Relaxed structures from a DFT study of an ordered monolayer of the thiol C12H26S (R-SH → RS* + H*, R = dodecyl, H* on a surface anion) on bare rutile SnO2(110)

They can include metastable forms, forms that only their symmetry keeps from distorting, and reference structures, such as a clean host or a free molecule. Many lattices were held, and may come from another functional. Learned potentials proposed many of the starting structures, and made any amorphous part.

A slab (24 C, 52 H, 32 O, 2 S and 16 Sn atoms), relaxed in rev-vdW-DF2 with the first 24 atoms held:
126
Lattice="5.2423 3.6658 0 -3.8451 5.4987 0 0 0 48" pbc="T T F"
O 0.697 4.582 1
O 3.318 6.415 1
Sn -0.614 3.666 2.164
Sn 2.007 5.498 2.164
O 0.594 1.937 2.285
O 3.216 3.77 2.285
O -1.823 5.394 2.286
O 0.799 7.226 2.286
Sn 2.619 1.833 2.57
Sn 5.24 3.666 2.57
O 0.697 4.582 3.616
O 3.318 6.415 3.616
O 2.619 1.833 4.556
O 5.24 3.666 4.556
Sn 0.696 4.582 5.634
Sn 3.317 6.415 5.634
O 0.139 2.589 5.745
O 2.76 4.421 5.745
O -1.367 4.743 5.744
O 1.254 6.576 5.744
Sn 1.308 0.917 5.898
Sn 3.93 2.749 5.898
O 2.619 1.833 7.166
O 5.24 3.666 7.166
O 0.691 4.592 7.816
O 3.314 6.422 7.82
Sn -0.005 0.006 9.219
Sn 2.615 1.841 9.218
O 0.563 1.984 9.204
Sn -0.612 3.672 9.154
O 3.185 3.818 9.204
O -1.794 5.357 9.246
Sn 2.002 5.5 9.155
O 0.826 7.189 9.246
O -1.917 2.74 10.528
O 0.714 4.558 10.537
O -0.033 0.054 11.288
O 2.588 1.885 11.287
O -1.371 4.791 12.537
O 1.211 6.595 12.522
Sn 1.304 0.942 12.551
Sn -1.943 2.778 12.613
Sn 3.921 2.766 12.55
O 0.129 2.587 12.665
O 2.768 4.429 12.676
Sn 0.679 4.609 12.658
O -3.792 5.447 13.937
O 2.625 1.844 13.992
H 2.181 2.496 14.596
H -3.351 4.841 14.585
S 3.02 6.707 15.097
S 0.798 4.278 15.219
H 3.777 4.469 15.21
H -0.2 1.942 15.751
C 3.978 5.343 15.833
H -0.758 6.009 15.817
C 0.032 5.496 16.383
H 0.816 6.234 16.617
H 0.936 8.684 17.079
H 2.598 4.56 17.258
C 3.604 5.001 17.258
H -1.428 4.267 17.409
C -0.559 4.895 17.669
C 4.602 3.987 17.825
H 3.57 5.893 17.905
H 0.34 0.812 17.985
H 0.812 3.256 18.012
H -0.966 5.758 18.237
C 0.402 4.117 18.576
H 1.266 4.758 18.829
H 3.183 2.785 18.91
C 4.105 3.36 19.121
H 1.595 7.156 19.101
H -1.133 3.03 19.679
H 3.805 4.161 19.826
C 1.274 7.95 19.805
C -0.213 3.605 19.887
H 1.119 1.908 20.038
H -3.057 4.863 20.049
H -0.533 4.466 20.507
C 0.757 2.728 20.69
H -0.181 6.714 20.816
H 1.655 3.32 20.951
C 0.712 7.316 21.075
H 2.088 5.65 21.155
H -0.721 1.513 21.71
H 0.347 8.117 21.749
C 1.711 6.445 21.829
C 0.17 2.117 21.966
H -2.29 5.953 22.059
H 2.595 7.055 22.101
H -0.195 2.924 22.631
C 1.167 1.244 22.734
H 0.254 5.184 22.809
H 2.046 1.854 23.017
C 1.124 5.809 23.086
H 2.549 4.187 23.197
H 4.963 3.62 23.701
H 0.724 6.605 23.745
C 2.131 4.967 23.866
C 0.582 0.588 23.987
H -1.826 4.47 24.102
H 2.989 5.602 24.157
H 0.169 1.371 24.652
H 0.698 3.654 24.819
C -2.254 5.245 24.77
C 1.547 4.301 25.111
H -1.402 5.883 25.073
H 3.011 2.719 25.211
H 1.568 7.569 25.708
H 1.118 5.077 25.775
C 2.573 3.477 25.888
C -2.843 4.57 26.009
H -1.365 2.999 26.157
H 3.412 4.132 26.187
H -3.296 5.337 26.667
C -1.819 3.767 26.812
H 1.165 2.116 26.854
C 1.998 2.787 27.124
H -0.99 4.435 27.112
H 2.761 2.184 27.642
H 1.607 3.523 27.846
H 2.003 6.086 27.776
C 2.826 6.767 28.05
H -1.663 2.512 28.598
H 2.417 7.518 28.745

A slab (32 O and 16 Sn atoms), relaxed in rev-vdW-DF2 with the first 24 atoms held:
48
Lattice="5.2423 3.6658 0 -3.8451 5.4987 0 0 0 48" pbc="T T F"
O 0.697 4.582 1
O 3.318 6.415 1
Sn -0.614 3.665 2.164
Sn 2.007 5.498 2.164
O 0.594 1.937 2.285
O 3.216 3.77 2.285
O -1.823 5.394 2.286
O 0.799 7.226 2.286
Sn 2.619 1.833 2.57
Sn 5.24 3.666 2.57
O 0.697 4.582 3.616
O 3.318 6.415 3.616
O 2.619 1.833 4.556
O 5.24 3.666 4.556
Sn 0.696 4.582 5.634
Sn 3.317 6.415 5.634
O 0.139 2.589 5.745
O 2.76 4.421 5.745
O -1.367 4.743 5.744
O 1.254 6.576 5.744
Sn 1.308 0.917 5.898
Sn 3.929 2.749 5.898
O 2.619 1.833 7.166
O 5.24 3.666 7.166
O 0.696 4.582 7.745
O 3.317 6.416 7.745
Sn -0.615 3.667 9.03
Sn 2.006 5.5 9.029
O 0.555 1.993 9.182
O 3.176 3.826 9.183
O -1.786 5.34 9.18
O 0.836 7.173 9.18
Sn 2.618 1.833 9.298
Sn 5.239 3.667 9.298
O 0.693 4.587 10.394
O 3.315 6.418 10.395
O 2.618 1.832 11.347
O 5.24 3.664 11.347
Sn 0.695 4.584 12.401
Sn 3.315 6.418 12.401
O 0.1 2.643 12.709
O 2.722 4.477 12.709
O -1.332 4.692 12.715
O 1.289 6.525 12.715
Sn 1.307 0.919 12.823
Sn 3.928 2.752 12.821
O 2.616 1.837 14.017
O 5.237 3.67 14.017

A slab (24 C, 52 H, 32 O, 2 S and 16 Sn atoms), relaxed in rev-vdW-DF2 with the first 24 atoms held:
126
Lattice="5.2423 3.6658 0 -3.8451 5.4987 0 0 0 48" pbc="T T F"
O 0.697 4.582 1
O 3.318 6.415 1
Sn -0.614 3.666 2.164
Sn 2.007 5.498 2.164
O 0.594 1.937 2.285
O 3.216 3.77 2.285
O -1.823 5.394 2.286
O 0.799 7.226 2.286
Sn 2.619 1.833 2.57
Sn 5.24 3.666 2.57
O 0.697 4.582 3.616
O 3.318 6.415 3.616
O 2.619 1.833 4.556
O 5.24 3.666 4.556
Sn 0.696 4.582 5.634
Sn 3.317 6.415 5.634
O 0.139 2.589 5.745
O 2.76 4.421 5.745
O -1.367 4.743 5.744
O 1.254 6.576 5.744
Sn 1.308 0.917 5.898
Sn 3.93 2.749 5.898
O 2.619 1.833 7.166
O 5.24 3.666 7.166
O 0.697 4.58 7.818
O 3.314 6.418 7.818
Sn -0.614 3.665 9.146
Sn 2.006 5.497 9.147
Sn 2.616 1.836 9.217
O 0.56 1.977 9.233
O 3.189 3.815 9.233
O -1.789 5.353 9.232
O 0.825 7.18 9.235
Sn 1.398 9.159 9.217
O 0.699 4.575 10.53
O 3.315 6.417 10.527
O 2.602 1.855 11.291
O 1.412 9.137 11.291
O 0.144 2.563 12.626
O 2.779 4.407 12.604
Sn 0.715 4.552 12.624
O -1.368 4.76 12.604
Sn -2.535 6.409 12.554
Sn 3.299 6.437 12.614
O 1.234 6.582 12.623
Sn 0.085 8.245 12.555
O 5.231 3.675 13.98
O -1.211 7.306 13.98
H 4.771 4.307 14.587
H -0.768 6.654 14.579
S -1.763 2.584 15.138
S 0.588 4.793 15.164
H 1.27 2.524 15.642
H 1.415 7.362 15.712
H -2.406 4.742 16.023
C 2.428 7.391 16.131
C 1.384 3.476 16.176
H 2.459 3.715 16.25
H -0.371 3.192 17.297
C 0.681 3.407 17.522
H 2.702 5.839 17.603
C 2.44 6.913 17.587
H 0.314 6.566 17.859
H 1.439 1.401 17.959
H 0.701 4.39 18.022
H -1.998 3.761 18.137
C 1.147 7.061 18.393
C 1.169 2.328 18.505
H 0.863 8.126 18.505
H -0.791 1.564 18.947
H 2.087 2.659 19.027
C 0.046 2.024 19.508
H 1.927 5.458 19.594
C 1.372 6.402 19.761
H -0.353 2.982 19.898
H -0.592 5.52 19.935
H -2.975 5.693 20.335
H 2.055 7.032 20.365
C 0.13 6.064 20.577
C 0.387 1.123 20.692
H 3.666 3.899 20.861
H -0.386 6.986 20.903
H 1.131 1.623 21.343
H 1.038 4.308 21.447
C 4.386 4.434 21.514
C 0.477 5.199 21.791
H 3.873 5.366 21.822
H -1.431 4.194 21.937
H 1.373 8.166 22.447
H 1.174 5.753 22.45
C -0.735 4.746 22.601
C 4.676 3.584 22.75
H 2.73 2.639 22.876
H -1.296 5.631 22.954
H 0.125 0.469 23.417
H 0.186 2.976 23.448
C 3.426 3.189 23.54
C -0.376 3.865 23.797
H 2.883 4.101 23.854
H 2.967 6.51 23.93
H 0.458 6.931 24.446
H 0.316 4.417 24.463
C -1.6 3.418 24.595
C -0.103 7.83 24.766
H 1.82 1.342 24.905
H -2.176 4.311 24.906
H 0.584 8.39 25.431
H -0.687 1.688 25.53
C 2.515 1.897 25.567
C -1.276 2.576 25.829
H 1.957 2.791 25.907
H 2.077 5.202 25.903
H -0.431 5.631 26.429
H -0.623 3.157 26.51
C 2.715 5.796 26.585
C -0.983 6.524 26.775
H 2.119 6.688 26.852
H -2.915 5.526 26.952
H -0.285 7.075 27.433
H 3.598 4.084 27.615
C -2.207 6.092 27.58
C 3.01 4.987 27.847
H 1.098 1.466 27.981
H 2.082 4.665 28.345
H -1.928 5.45 28.431
H 3.588 5.582 28.572

A slab (24 C, 52 H, 32 O, 2 S and 16 Sn atoms), relaxed in rev-vdW-DF2 with the first 24 atoms held:
126
Lattice="-6.4663 3.6658 0 -5.2423 -3.6658 0 0 0 48" pbc="T T F"
O -7.167 -0.917 1
O -4.546 0.916 1
Sn -5.856 0 2.164
Sn -3.235 1.833 2.164
O -4.648 -1.729 2.285
O -9.686 -0.105 2.286
O -2.027 0.104 2.285
O -7.065 1.728 2.286
Sn -2.623 -1.833 2.57
Sn -0.002 0 2.57
O -7.167 -0.917 3.616
O -4.546 0.916 3.616
O -2.624 -1.833 4.556
O -0.003 0 4.556
Sn -7.167 -0.917 5.634
Sn -4.546 0.916 5.634
O -5.103 -1.077 5.745
O -9.231 -0.756 5.744
O -2.482 0.756 5.745
O -6.61 1.077 5.744
Sn -3.934 -2.749 5.898
Sn -1.313 -0.916 5.898
O -2.623 -1.833 7.166
O -0.002 0 7.166
O -7.184 -0.899 7.776
O -4.556 0.925 7.777
Sn -5.852 0.024 9.087
Sn -3.266 1.831 9.089
Sn -2.637 -1.823 9.238
O -4.698 -1.671 9.188
O -9.673 -0.147 9.224
O -2.07 0.165 9.195
O -7.038 1.697 9.226
Sn -5.259 -3.651 9.267
O -7.178 -0.908 10.381
O -4.544 0.903 10.533
O -2.681 -1.778 11.277
O -5.277 -3.626 11.361
Sn -7.21 -0.872 12.358
O -9.213 -0.721 12.634
O -6.663 1.065 12.607
Sn -3.941 -2.701 12.679
O -5.221 -1.072 12.728
Sn -1.374 -0.905 12.661
Sn -4.56 0.92 12.696
O -2.459 0.852 12.688
O -2.697 -1.742 13.934
O -6.465 3.635 14.04
H -6.005 2.941 14.609
S -4.616 1.268 15.181
H -5.066 -1.094 15.436
H -6.581 -0.138 15.442
H -2.204 -0.964 15.479
C -5.545 -0.182 15.828
H -8.504 0.224 16.609
H -10.063 1.071 16.605
S -1.778 -1.031 16.775
C -9.071 1.042 17.086
H -7.246 -1.563 17.449
C -5.555 -0.202 17.359
H -5.677 -2.354 17.487
H -4.512 -0.148 17.725
H -6.075 0.698 17.736
C -6.228 -1.48 17.879
H -9.325 -1.328 18.534
H -5.644 3.161 18.49
C -9.189 0.833 18.586
H -3.273 -1.981 19.026
C -9.883 -0.472 18.957
H -8.18 0.858 19.042
C -6.316 -1.592 19.406
H -2.761 0.719 19.424
H -1.198 -0.087 19.468
H -5.297 -1.536 19.84
H -6.862 -0.722 19.815
C -1.751 0.78 19.874
C -10.005 -0.623 20.47
H -4.947 0.889 20.482
H -6.49 1.748 20.473
H -8.994 -0.594 20.921
H -10.541 0.254 20.881
C -5.471 1.766 20.906
H -3.601 -0.666 21.383
C -1.867 0.63 21.393
H -8.527 2.137 21.376
H -6.097 -3.016 21.844
H -7.643 -2.165 21.816
C -2.581 -0.657 21.817
H -5.792 -0.516 22.442
C -5.56 1.631 22.424
H -7.316 0.375 22.472
H -4.536 1.639 22.849
H -6.064 2.522 22.841
C -6.286 0.371 22.882
H -4.443 -2.094 23.325
C -2.68 -0.841 23.332
H -9.392 0.673 23.286
C -3.419 -2.115 23.746
H -1.66 -0.855 23.765
H -3.183 0.036 23.779
H -6.604 -1.93 24.379
H -8.117 -1.024 24.427
C -6.347 0.214 24.401
C -7.088 -1.048 24.839
H -5.318 0.196 24.808
H -6.832 1.103 24.847
H -5.278 -3.551 25.222
H -10.237 -0.798 25.176
C -3.504 -2.321 25.259
C -10.724 0.073 25.65
H -3.995 -1.446 25.726
H -8.949 1.31 25.685
H -2.161 0.281 26.282
H -3.678 1.18 26.32
C -7.157 -1.242 26.353
H -6.13 -1.269 26.767
H -7.645 -0.364 26.818
C -2.659 1.148 26.752
C -10.811 -0.147 27.159
H -6.132 2.604 27.405
H -9.808 -0.242 27.604
H -4.845 -2.967 27.656
C -2.752 0.928 28.26
H -3.299 0.001 28.497
H -1.752 0.849 28.715
H -3.277 1.76 28.756

A slab (32 O and 16 Sn atoms), relaxed in rev-vdW-DF2 with the first 24 atoms held:
48
Lattice="5.2423 3.6658 0 -3.8451 5.4987 0 0 0 48" pbc="T T F"
O 0.697 4.582 1
O 3.318 6.415 1
Sn -0.614 3.666 2.164
Sn 2.007 5.498 2.164
O 0.594 1.937 2.285
O 3.216 3.77 2.285
O -1.823 5.394 2.286
O 0.799 7.226 2.286
Sn 2.619 1.833 2.57
Sn 5.24 3.666 2.57
O 0.697 4.582 3.616
O 3.318 6.415 3.616
O 2.619 1.833 4.556
O 5.24 3.666 4.556
Sn 0.696 4.582 5.634
Sn 3.317 6.415 5.634
O 0.139 2.589 5.745
O 2.76 4.421 5.745
O -1.367 4.743 5.744
O 1.254 6.576 5.744
Sn 1.308 0.917 5.898
Sn 3.93 2.749 5.898
O 2.619 1.833 7.166
O 5.24 3.666 7.166
O 0.687 4.596 7.745
O 3.308 6.429 7.745
Sn -0.618 3.672 9.028
Sn 2.003 5.505 9.027
O 0.552 1.997 9.16
O 3.174 3.83 9.161
O -1.788 5.345 9.201
O 0.833 7.177 9.201
Sn 2.612 1.842 9.296
Sn 5.234 3.674 9.296
O 0.705 4.57 10.392
O 3.325 6.404 10.392
O 2.589 1.875 11.345
O 5.212 3.707 11.345
Sn 0.689 4.593 12.397
Sn 3.308 6.429 12.397
O 0.088 2.66 12.749
O -1.343 4.71 12.663
O 1.277 6.542 12.662
Sn 1.298 0.932 12.82
Sn 3.919 2.765 12.818
O 2.71 4.495 12.751
O -1.22 7.324 14.014
O 1.402 9.155 14.014

A slab (24 C, 52 H, 48 O, 2 S and 24 Sn atoms), relaxed in rev-vdW-DF2 with the first 36 atoms held:
150
Lattice="-9.0874 1.8329 0 1.2239 -7.3316 0 0 0 48" pbc="T T F"
O -0.701 -4.583 1
O -7.167 -0.917 1
O -4.546 0.916 1
Sn -2.011 -5.499 2.164
Sn 0.61 -3.666 2.164
Sn -5.856 0 2.164
O -5.841 -5.604 2.286
O -3.22 -3.771 2.286
O -7.269 -3.562 2.285
O -0.599 -1.938 2.286
O -4.648 -1.729 2.285
O -2.027 0.104 2.285
Sn -5.245 -3.666 2.57
Sn -2.623 -1.833 2.57
Sn -0.002 0 2.57
O -0.701 -4.583 3.616
O -7.167 -0.917 3.616
O -4.546 0.916 3.616
O -5.245 -3.666 4.556
O -2.624 -1.833 4.556
O -0.003 0 4.556
Sn -0.701 -4.582 5.634
Sn -7.167 -0.917 5.634
Sn -4.546 0.916 5.634
O -1.258 -6.576 5.745
O -2.765 -4.422 5.744
O -7.725 -2.91 5.745
O -0.144 -2.589 5.744
O -5.103 -1.077 5.745
O -6.61 1.077 5.744
Sn -6.555 -4.582 5.898
Sn -3.934 -2.749 5.898
Sn -1.313 -0.916 5.898
O -5.245 -3.666 7.166
O -2.623 -1.833 7.166
O -0.002 0 7.166
O -3.339 -6.386 7.748
O -0.685 -4.534 7.79
O -7.221 -0.911 7.79
Sn -1.996 -5.468 9.052
O -4.688 -1.663 9.115
Sn -5.89 -0.001 9.055
O -5.819 -5.636 9.212
O -3.193 -3.803 9.207
Sn 0.601 -3.655 9.204
Sn -5.258 -3.642 9.233
O -7.317 -3.506 9.157
O -2.062 0.161 9.17
Sn 1.214 -7.312 9.263
O -0.581 -1.965 9.275
Sn -2.642 -1.817 9.251
O -4.51 0.878 10.337
O -0.725 -4.612 10.517
O -7.126 -0.921 10.51
O 1.161 -7.206 11.339
O -5.301 -3.534 11.254
O -2.717 -1.772 11.322
Sn -3.368 -6.364 12.317
O -6.614 1.154 12.362
O -2.825 -4.429 12.504
O -0.176 -2.533 12.514
Sn -6.533 -4.486 12.649
O -7.768 -2.848 12.641
Sn -1.354 -0.882 12.59
O -1.354 -6.566 12.73
Sn -0.74 -4.547 12.658
Sn -4.005 -2.73 12.674
O -5.075 -0.956 12.718
Sn -7.18 -0.857 12.656
O -5.256 -3.637 13.945
O 1.177 -7.276 13.98
O -2.61 -1.839 14.008
H -2.14 -2.569 14.544
H -8.716 1.302 14.663
H -2.352 -6.206 15.051
S -0.947 -4.184 15.137
S -7.16 -0.212 15.07
H -5.24 -1.617 15.377
H -7.21 -3.174 15.715
C -1.855 -5.627 15.847
H -0.052 -6.782 15.94
C -6.093 -1.357 16.02
H -3.209 -1.02 16.397
H -2.646 -5.216 16.496
C -0.875 -6.508 16.62
H -4.938 -3.757 16.55
C -6.759 -2.613 16.55
H -5.712 -0.733 16.846
H -6.82 -5.346 17.042
H -0.878 -1.596 17.145
H -7.586 -2.341 17.232
C -2.715 -0.449 17.204
C -5.735 -3.489 17.271
H -0.417 -5.91 17.428
H -2.733 -3.203 17.671
H -4.511 -5.91 17.835
C -6.339 -4.764 17.851
C -1.665 -1.335 17.881
H -3.504 -0.185 17.935
H -5.253 -2.911 18.082
H -0.406 -3.766 18.445
H -7.612 -0.175 18.37
C -2.24 -2.621 18.474
C -5.308 -5.639 18.557
H -7.147 -4.502 18.563
H -1.158 -0.759 18.679
H -2.275 -5.364 19.028
C -1.194 -3.491 19.173
H -3.041 -2.364 19.196
H -5.275 -0.709 19.181
C -7.12 0.42 19.164
H -4.809 -5.051 19.351
H -7.121 -2.328 19.722
H 0.064 -5.901 19.828
C -1.775 -4.756 19.806
C -6.083 -0.435 19.888
H -7.925 0.695 19.874
H -0.687 -2.893 19.954
H -3.042 -0.155 20.375
C -0.741 -5.616 20.535
H -2.571 -4.468 20.519
H -4.78 -2.785 20.547
C -6.652 -1.709 20.51
H -5.596 0.171 20.675
H -6.621 -4.431 21.096
C -5.598 -2.53 21.25
H -7.467 -1.442 21.211
H -0.701 -0.666 21.195
C -2.554 0.451 21.162
H -0.25 -5.012 21.321
H -2.572 -2.28 21.65
H -4.264 -4.895 21.829
H -2.136 -6.597 21.869
C -6.133 -3.816 21.877
C -1.523 -0.41 21.893
H -5.135 -1.903 22.036
H -7.303 0.766 22.436
H -0.254 -2.843 22.523
C -2.11 -1.699 22.469
C -5.05 -4.647 22.568
H -6.928 -3.567 22.607
H -1.056 0.18 22.705
C -5.585 -5.934 23.193
C -1.084 -2.567 23.195
H -2.935 -1.444 23.16
H -4.554 -4.032 23.342
H -1.536 -3.5 23.569
H -6.004 0.802 23.652
H -6.33 -5.716 23.976
H -0.646 -2.035 24.056

A slab (24 C, 52 H, 48 O, 2 S and 24 Sn atoms), relaxed in rev-vdW-DF2 with the first 36 atoms held:
150
Lattice="7.8635 5.4987 0 -3.8451 5.4987 0 0 0 48" pbc="T T F"
O 0.697 4.582 1
O 3.318 6.415 1
O 5.939 8.248 1
Sn -0.614 3.666 2.164
Sn 2.007 5.498 2.164
Sn 4.628 7.331 2.164
O 0.594 1.937 2.285
O 3.216 3.77 2.285
O -1.823 5.394 2.286
O 5.837 5.603 2.285
O 0.799 7.226 2.286
O 3.42 9.059 2.286
Sn 2.619 1.833 2.57
Sn 5.24 3.666 2.57
Sn 7.861 5.499 2.57
O 0.697 4.582 3.616
O 3.318 6.415 3.616
O 5.939 8.248 3.616
O 2.619 1.833 4.556
O 5.24 3.666 4.556
O 7.861 5.499 4.556
Sn 0.696 4.582 5.634
Sn 3.317 6.415 5.634
Sn 5.939 8.248 5.634
O 0.139 2.589 5.745
O 2.76 4.421 5.745
O -1.367 4.743 5.744
O 5.381 6.254 5.745
O 1.254 6.576 5.744
O 3.875 8.409 5.744
Sn 1.308 0.917 5.898
Sn 3.929 2.749 5.898
Sn 6.551 4.582 5.898
O 2.619 1.833 7.166
O 5.24 3.666 7.166
O 7.861 5.499 7.166
O 5.953 8.222 7.746
O 0.748 4.584 7.788
O 3.3 6.368 7.787
Sn -0.585 3.67 9.047
O -1.775 5.341 9.119
Sn 4.609 7.304 9.058
O 3.453 8.997 9.121
O 0.57 1.976 9.206
Sn 2.015 5.49 9.194
O 5.81 5.641 9.208
O 0.833 7.175 9.206
Sn 4.031 10.977 9.233
O 3.192 3.798 9.272
Sn -1.221 7.311 9.261
Sn 1.41 9.153 9.261
O -1.951 2.794 10.334
O 0.655 4.589 10.509
O 3.32 6.447 10.51
O -3.76 5.39 11.256
O -1.204 7.21 11.336
O 1.493 9.105 11.327
Sn 5.944 8.223 12.318
O 5.433 6.261 12.427
O 0.097 2.53 12.454
O 2.788 4.386 12.5
Sn 0.709 4.523 12.633
Sn 0.113 8.211 12.579
O 3.942 8.385 12.642
O -1.369 4.65 12.735
Sn -2.569 6.344 12.687
Sn 3.351 6.384 12.66
O 1.282 6.538 12.715
Sn 2.785 10.092 12.673
O 5.239 3.666 13.966
O 7.833 5.535 13.974
O -1.207 7.324 13.986
H 2.123 2.521 14.531
H 4.81 4.387 14.545
H -1.186 2.989 14.974
S 0.982 4.14 15.1
S 4.205 6.318 15.061
H -1.65 5.431 15.567
H 1.218 6.973 15.604
C -0.63 3.541 15.751
H 2.214 8.316 16.197
H 4.479 9.206 16.196
C -1.452 4.676 16.345
C 1.88 7.291 16.428
H -0.371 2.791 16.518
C 3.074 6.356 16.503
H -0.007 0.568 16.7
H 2.739 5.329 16.705
H 3.005 2.216 16.906
C -2.776 4.222 16.962
H -0.843 5.177 17.121
H 3.749 6.668 17.32
H 3.909 3.637 17.449
C -3.557 5.405 17.537
C 3.664 2.589 17.713
H 6.218 4.442 17.684
C 1.104 7.263 17.745
H 5.287 8.985 17.766
H 0.852 6.215 17.996
H 5.854 6.874 18.14
H -2.886 5.996 18.193
H 0.955 3.019 18.258
C 6.914 5.003 18.336
H 1.752 7.627 18.567
H 1.87 4.43 18.805
C 2.916 2.554 19.045
C 6.177 6.192 18.951
C 1.632 3.378 19.058
H 3.367 9.804 19.144
H 4.278 5.179 19.183
H -1.17 7.001 19.296
H -1.07 3.826 19.647
H 6.88 6.775 19.576
H 3.889 7.649 19.559
C 4.968 5.791 19.796
H 3.586 2.911 19.851
H -0.121 5.22 20.181
C 0.903 3.331 20.399
C -0.371 4.172 20.435
C 4.203 6.977 20.381
H 0.657 2.28 20.644
H 5.304 5.132 20.62
H 2.303 5.962 20.551
H 1.882 8.413 20.948
H 4.882 7.575 21.017
H -3.035 4.702 21.073
H 1.588 3.674 21.199
C 2.975 6.564 21.192
H -2.044 6.058 21.628
C -1.072 4.134 21.792
C 2.194 7.742 21.772
C -2.32 5.012 21.862
H 0.292 6.732 21.905
H -1.346 3.089 22.033
H 3.289 5.896 22.018
H 3.695 3.677 22.368
H 2.86 8.343 22.42
H 6.714 5.547 22.508
H -0.36 4.448 22.579
C 0.96 7.313 22.567
H -0.165 1.402 23.11
C 4.034 2.991 23.161
C -3.014 4.967 23.223
C 7.443 5.842 23.282
H 1.27 6.623 23.374
H 4.589 9.418 23.462
H 3.142 2.657 23.716
H 4.664 3.573 23.854
H -2.3 5.286 24.004
H 6.94 5.774 24.26

A slab (24 C, 52 H, 48 O, 2 S and 24 Sn atoms), relaxed in rev-vdW-DF2 with the first 36 atoms held:
150
Lattice="-9.0874 1.8329 0 1.2239 -7.3316 0 0 0 48" pbc="T T F"
O -0.701 -4.583 1
O -7.167 -0.917 1
O -4.546 0.916 1
Sn -2.011 -5.499 2.164
Sn 0.61 -3.666 2.164
Sn -5.856 0 2.164
O -5.841 -5.604 2.286
O -3.22 -3.771 2.286
O -7.269 -3.562 2.285
O -0.599 -1.938 2.286
O -4.648 -1.729 2.285
O -2.027 0.104 2.285
Sn -5.245 -3.666 2.57
Sn -2.623 -1.833 2.57
Sn -0.002 0 2.57
O -0.701 -4.583 3.616
O -7.167 -0.917 3.616
O -4.546 0.916 3.616
O -5.245 -3.666 4.556
O -2.624 -1.833 4.556
O -0.003 0 4.556
Sn -0.701 -4.582 5.634
Sn -7.167 -0.917 5.634
Sn -4.546 0.916 5.634
O -1.258 -6.576 5.745
O -2.765 -4.422 5.744
O -7.725 -2.91 5.745
O -0.144 -2.589 5.744
O -5.103 -1.077 5.745
O -6.61 1.077 5.744
Sn -6.555 -4.582 5.898
Sn -3.934 -2.749 5.898
Sn -1.313 -0.916 5.898
O -5.245 -3.666 7.166
O -2.623 -1.833 7.166
O -0.002 0 7.166
O -0.713 -4.561 7.747
O -7.151 -0.874 7.787
O -4.598 0.92 7.792
Sn -2.041 -5.503 9.054
Sn -8.461 -1.808 9.056
O -2.066 0.165 9.123
O -3.194 -3.807 9.205
O -7.303 -3.509 9.176
O -0.571 -1.974 9.197
Sn -2.634 -1.814 9.237
O -4.691 -1.674 9.155
Sn -5.863 0.008 9.199
Sn 1.205 -7.321 9.255
O -5.821 -5.635 9.269
Sn -5.249 -3.649 9.258
O -0.68 -4.619 10.339
O -3.28 -6.416 10.518
O -7.18 -0.949 10.504
O 1.127 -7.282 11.326
O -5.26 -3.575 11.326
O -2.691 -1.704 11.263
Sn -0.72 -4.537 12.324
O -0.203 -2.586 12.431
O -2.733 -4.359 12.483
O -6.64 1.109 12.51
Sn -6.572 -4.559 12.575
O -7.794 -2.924 12.619
Sn -7.209 -0.895 12.645
O -1.23 -6.458 12.75
Sn -3.332 -6.371 12.657
Sn -3.908 -2.665 12.664
O -5.16 -1.037 12.665
Sn -1.382 -0.902 12.682
O -7.83 -5.5 14.007
O -5.26 -3.646 13.976
O -2.632 -1.803 13.958
H -4.743 -4.296 14.557
H -8.588 1.147 14.58
S -3.659 -6.027 15.113
S -7.931 -0.896 15.053
H -1.213 -5.999 15.163
H -5.623 -1.465 15.474
C -2 -6.091 15.926
H -6.986 -3.572 15.931
H -3.269 -0.899 15.965
C -6.53 -1.463 16.093
H -1.934 -5.212 16.589
H -0.926 -0.185 16.595
C -6.762 -2.832 16.72
C -3.094 -0.079 16.682
H -4.636 -3.221 16.826
H -6.385 -0.69 16.865
H -1.803 -2.452 17.139
C -1.732 -0.307 17.344
H -5.766 -5.4 17.352
H -7.643 -2.806 17.386
H -3.888 -0.14 17.448
C -5.514 -3.254 17.502
C -1.666 -1.711 17.952
H -8.599 -0.102 18.022
H -0.324 -6.876 18.127
C -5.599 -4.639 18.141
H -3.456 -4.903 18.247
H -5.309 -2.503 18.291
H -0.525 -4.177 18.555
H -2.526 -1.846 18.637
C -0.376 -2.022 18.708
H -6.478 -4.691 18.812
H -5.731 0.198 18.801
C -4.33 -4.98 18.923
C -0.392 -3.412 19.347
H -7.33 -1.817 19.511
H -0.217 -1.26 19.497
C -5.566 0.972 19.577
H -2.188 -6.568 19.652
H -4.169 -4.21 19.704
H 0.71 -5.887 20.023
H -1.282 -3.502 20.001
C -8.225 -1.9 20.159
H -4.412 -1.491 20.188
C -4.276 0.662 20.337
H -6.43 0.894 20.264
C 0.83 -5.116 20.81
H -8.095 -1.13 20.945
H -6.112 -3.503 20.993
H -2.107 -0.945 21.047
C -4.26 -0.726 20.975
H -2.902 -5.904 21.123
H -0.068 -5.2 21.451
H -8.408 1.584 21.485
C -7.009 -3.596 21.636
H -3.138 -3.189 21.592
C -2.97 -1.036 21.735
H -5.123 -0.825 21.661
C -7.031 -4.985 22.274
H -4.886 -5.228 22.375
H -6.893 -2.831 22.429
H -0.822 -2.678 22.423
C -2.967 -2.424 22.376
H -2.814 -0.27 22.52
H -7.907 -5.069 22.946
H -7.147 -0.156 22.909
H -1.86 -4.925 23.009
C -5.756 -5.317 23.052
C -1.674 -2.753 23.123
H -3.826 -2.509 23.07
C -7.004 0.621 23.679
H -5.603 -4.557 23.84
C -1.693 -4.14 23.766
H -1.497 -1.986 23.899
H -6.064 0.397 24.209
H -0.743 -4.366 24.277
H -7.831 0.524 24.401
H -2.504 -4.223 24.509
